Relaxed structures from a DFT study of N on O's site next to S on O's site in SiO2 (P3221)

They can include metastable forms, forms that only their symmetry keeps from distorting, and reference structures, such as a clean host or a free molecule. Many lattices were held, and may come from another functional. Learned potentials proposed many of the starting structures, and made any amorphous part.

A supercell with the defect (1 N, 94 O, 1 S and 48 Si atoms, charge +1), relaxed in r2SCAN:
144
Lattice="-12.2981 4.2602 0 -2.4596 -12.7805 0 7.3788 4.2602 10.8321" pbc="T T T"
Si -5.966 -10.474 0.063
Si -8.633 2.21 0.119
O -2.15 -6.177 0.443
O -7.07 -6.072 0.593
O -11.966 -5.979 0.619
O -4.662 -1.632 0.585
O -4.521 -10.284 0.73
O -9.475 -1.723 0.659
O -7.134 2.461 0.654
O -12.035 2.289 0.843
O -2.245 -2.546 0.992
O -4.611 1.855 1.148
O -2.06 -11.067 1.186
O -9.54 -6.796 1.175
O -4.601 -6.777 1.19
O -7.052 -2.548 1.161
O -11.956 -2.379 1.168
O -9.554 1.676 1.34
Si -1.173 -6.48 1.681
Si -3.65 -2.222 1.698
Si -11.005 -6.536 1.801
Si -6.087 -6.549 1.782
Si -8.496 -2.267 1.825
Si -6.078 2.017 1.796
Si -3.501 -10.813 1.854
Si -11.003 1.897 2.021
O -4.24 -3.603 2.285
O -11.58 -7.904 2.435
O -9.07 -3.64 2.447
O -6.547 0.608 2.424
O -6.605 -7.914 2.459
O -1.568 -7.841 2.459
O -1.588 0.587 2.468
O -1.32 -5.201 2.673
O 0.867 -3.72 2.845
O -6.067 -5.396 2.918
O -3.489 -1.161 2.909
O -3.392 -9.689 3.016
O -10.91 -5.439 2.986
O -8.398 -1.165 3.002
O -6.048 3.132 2.968
O 1.337 -1.149 3.082
Si -5.144 -4.202 3.469
Si -7.559 -8.519 3.619
Si -2.466 -8.522 3.609
Si -9.976 -4.289 3.612
Si -0.425 -4.282 3.641
Si -7.481 0.02 3.603
Si -2.606 0.011 3.577
Si -9.998 4.274 3.655
O -3.573 1.17 4.145
O -3.427 -7.368 4.237
O -10.958 -3.163 4.249
O -6.044 -3.07 4.161
O -1.294 -3.05 4.22
O -8.431 1.161 4.232
O -8.48 -7.365 4.267
O 1.394 1.168 4.33
O -4.133 -4.813 4.594
O -1.542 -9.078 4.809
O -9.031 -4.863 4.791
O -6.525 -0.558 4.775
O -1.72 -0.544 4.813
O -4.166 3.64 4.786
O -9.024 3.662 4.79
N -0.147 -5.324 5.051
Si -3.592 -6.158 5.249
Si -8.487 -6.244 5.43
Si -6.14 -2.003 5.373
Si -1.227 -1.944 5.421
Si -3.632 2.232 5.366
Si -8.522 2.262 5.415
Si 1.089 -6.49 5.524
Si 1.358 2.295 5.487
O -6.977 -6.034 5.991
S -1.596 -5.33 6.018
O 0.272 -1.847 6.002
O -2.162 2.451 5.998
O 2.5 -5.94 6.088
O -4.733 -1.905 6.142
O -7.08 2.494 6.089
O 2.813 2.51 6.147
O -7.285 -2.503 6.384
O 2.735 -2.538 6.536
O -4.615 1.675 6.522
O -4.438 -6.558 6.557
O -2.2 -2.394 6.622
O 0.306 1.853 6.636
O -6.994 6.067 6.641
O 0.393 -7.245 6.802
Si -8.669 -2.227 7.146
Si -5.965 -6.464 7.175
Si 1.282 -2.29 7.188
Si -6.038 1.994 7.217
Si -1.2 1.978 7.207
Si -3.66 -2.261 7.287
Si 3.837 1.997 7.294
Si -0.918 -6.73 7.565
O 3.185 -7.884 7.819
O -1.689 0.574 7.835
O -3.942 4.899 7.805
O -1.938 -7.894 7.884
O 0.744 -3.671 7.858
O 3.298 0.595 7.885
O -6.579 0.654 7.926
O -3.998 -3.681 7.991
O -5.979 -5.353 8.34
O 3.818 -5.39 8.305
O 1.349 -1.132 8.314
O -5.865 3.166 8.314
O -3.648 -1.099 8.404
O -1.267 3.084 8.397
O 3.902 3.08 8.502
O -0.769 -5.678 8.751
Si -7.577 0 9.013
Si -2.627 -0.012 9.021
Si 2.293 -0.01 8.999
Si -4.924 4.301 8.956
Si 2.387 -8.517 9.076
Si -5.053 -4.26 9.08
Si -0.367 4.218 9.087
Si -0.003 -4.289 9.151
O 3.69 -3.164 9.599
O -5.981 -3.063 9.626
O 1.37 1.156 9.63
O -5.853 5.463 9.578
O 1.474 -7.359 9.747
O -1.082 -3.242 9.716
O -3.497 1.158 9.701
O -1.266 5.364 9.762
O -1.685 -0.701 10.139
O 3.173 -0.658 10.187
O -6.686 -0.619 10.218
O 0.655 3.621 10.175
O -4.026 3.691 10.152
O 5.873 3.672 10.19
O -4.274 -4.931 10.325
O 1.045 -4.759 10.278
Si -1.168 -2.06 10.826
Si 3.704 -2.058 10.775
Si -6.054 -1.975 10.822
Si 6.28 2.23 10.815
Si -3.548 2.311 10.828
Si 1.272 2.266 10.801
